Relaxed surfaces of Mg2CuInS4 (Pmn21)

Miller indices refer to the conventional cell with roughly a = 8.0 Å, b = 6.9 Å, c = 6.4 Å. A slab's termination, or an adsorbate's site, needn't be the most stable one. Unless it was free, the lattice is the bulk crystal's, which may come from another functional.

A (110) slab (4 Cu, 4 In, 8 Mg and 16 S atoms), relaxed in r2SCAN:
32
Lattice="6.4684 0 0 0 10.4851 0 0 0 23.8901" pbc="T T F"
S 0.935 2.314 7.094
S 4.011 10.411 7.492
Cu 3.02 1.917 7.776
Mg 6.288 0.425 7.959
S 0.783 6.118 8.366
S 4.038 3.678 8.841
In 0.093 3.794 8.828
Mg 3.071 5.864 8.916
In 3.268 9.777 9.721
S 0.784 9.78 9.858
Mg 0.037 7.493 10.229
S 4.059 7.479 10.35
S 0.819 2.954 11.095
Mg 3.282 2.954 11.079
S 4.179 0.746 11.526
Cu 0.027 0.794 11.48
S 0.945 6.732 12.364
Cu 3.261 6.684 12.41
Mg 0.047 4.523 12.811
S 4.053 4.523 12.795
S 0.825 10.484 13.54
Mg 3.271 10.469 13.661
S 4.018 8.183 14.032
In 0.034 8.185 14.169
Mg 6.305 1.614 14.974
S 0.804 3.8 15.049
In 3.327 3.684 15.062
S 4.017 1.36 15.524
Mg 3.054 7.053 15.931
Cu 6.254 5.561 16.114
S 0.777 7.552 16.398
S 4.169 5.164 16.796

A (010) slab (4 Cu, 4 In, 8 Mg and 16 S atoms), relaxed in r2SCAN:
32
Lattice="6.4684 0 0 0 7.9411 0 0 0 25.933" pbc="T T F"
S 4.056 0 7.068
S 3.96 3.971 7.143
In 6.239 3.971 7.802
Cu 6.087 0 7.9
Mg 3.327 1.879 8.271
Mg 3.327 6.062 8.271
S 0.814 1.852 8.406
S 0.814 6.089 8.406
S 4.056 2.076 10.665
S 4.056 5.865 10.665
Mg 0.041 1.95 10.768
Mg 0.041 5.991 10.768
In 3.311 0 11.803
S 0.947 3.971 11.802
Cu 3.265 3.971 11.755
S 0.823 0 11.972
S 4.058 3.971 13.961
S 4.181 0 14.131
In 0.077 3.971 14.13
Cu 0.031 0 14.178
Mg 3.276 2.02 15.166
Mg 3.276 5.921 15.166
S 0.822 1.894 15.268
S 0.822 6.047 15.268
S 4.049 2.119 17.527
S 4.049 5.822 17.527
Mg 0.093 2.092 17.662
Mg 0.093 5.849 17.662
Cu 2.852 3.971 18.033
In 3.005 0 18.131
S 0.726 0 18.79
S 0.822 3.971 18.865

A (100) slab (4 Cu, 4 In, 8 Mg and 16 S atoms), relaxed in r2SCAN with the first 16 atoms held:
32
Lattice="6.4684 0 0 0 6.8465 0 0 0 28.3249" pbc="T T F"
S 0.778 2.258 11.141
Mg 3.234 2.263 11.233
Mg -0.001 4.583 11.225
S 4.012 4.588 11.317
S 3.98 1.05 13.214
In 6.463 1.13 13.214
S 0.9 5.677 13.214
Cu 3.214 5.69 13.214
S 4.012 4.588 15.111
Mg 3.234 2.263 15.195
Mg -0.001 4.583 15.203
S 0.778 2.258 15.287
S 4.134 1.17 17.184
Cu 6.449 1.157 17.184
In 3.229 5.716 17.184
S 0.746 5.797 17.184
S 0.704 2.062 7.083
S 3.971 4.587 7.183
Mg 2.948 2.445 7.574
Mg 6.281 4.138 7.674
Cu 0.059 1.283 9.128
S 4.151 1.169 9.238
In 3.212 5.722 9.238
S 0.721 5.785 9.221
S 0.814 2.277 19.04
Mg 3.261 2.249 19.234
Mg 0.056 4.579 19.211
S 4.052 4.589 19.237
Cu 3.035 6.11 20.594
In 6.223 0.812 20.709
S 0.934 5.65 21.2
S 3.94 1.175 21.292

A (120) slab (8 Cu, 8 In, 16 Mg and 32 S atoms), relaxed in r2SCAN:
64
Lattice="6.4684 0 0 0 17.2951 0 0 0 26.5578" pbc="T T F"
S 3.932 1.311 7.155
S 0.721 3.759 7.457
In 6.218 1.58 7.82
S 4.029 8.182 7.826
Mg 2.991 3.311 8.041
S 1.002 10.581 8.224
Mg 6.282 8.567 8.478
S 4.112 14.917 8.613
Cu 3.106 10.015 8.757
Mg 3.312 17.066 9.024
S 0.797 17.157 9.152
Cu 6.126 15.196 9.434
Mg 0.011 4.649 9.671
S 4.042 4.573 9.731
In 3.27 6.995 9.802
S 0.789 6.902 9.948
S 4.082 11.352 10.316
In 0.114 11.454 10.315
Mg 3.359 13.698 10.487
S 0.879 13.796 10.679
S 4.022 0.974 11.117
Mg 0.013 0.889 11.292
Cu 3.227 3.145 11.398
S 0.904 3.17 11.415
Cu 0.042 7.8 11.992
S 4.191 7.779 11.96
S 0.854 9.967 12.214
Mg 3.307 10.053 12.227
S 4.045 14.462 12.797
Mg 0.032 14.556 12.835
In 3.278 16.798 13.005
S 0.79 16.875 13.161
S 4.024 4.066 13.397
In 0.044 4.144 13.552
Mg 3.266 6.385 13.722
S 0.811 6.479 13.76
Mg 0.073 10.888 14.331
S 4.088 10.974 14.344
Cu 3.277 13.142 14.566
S 0.957 13.162 14.598
S 4.138 0.476 15.143
Cu 6.461 0.501 15.16
Mg 3.248 2.757 15.266
S 0.788 2.672 15.441
S 4.114 7.145 15.879
Mg 0.124 7.243 16.071
In 3.349 9.487 16.243
S 0.848 9.589 16.242
S 4.023 14.039 16.609
In 0.036 13.947 16.755
S 0.808 16.368 16.827
Mg 3.245 16.292 16.887
Cu 2.892 5.745 17.124
S 4.032 3.785 17.406
Mg 0.078 3.875 17.534
Cu 6.34 10.927 17.801
S 0.878 6.024 17.945
Mg 3.048 12.374 18.08
S 4.237 10.36 18.334
Mg 6.225 0.335 18.517
In 2.983 2.066 18.737
S 0.795 12.76 18.732
S 3.955 17.182 19.101
S 0.698 2.335 19.402
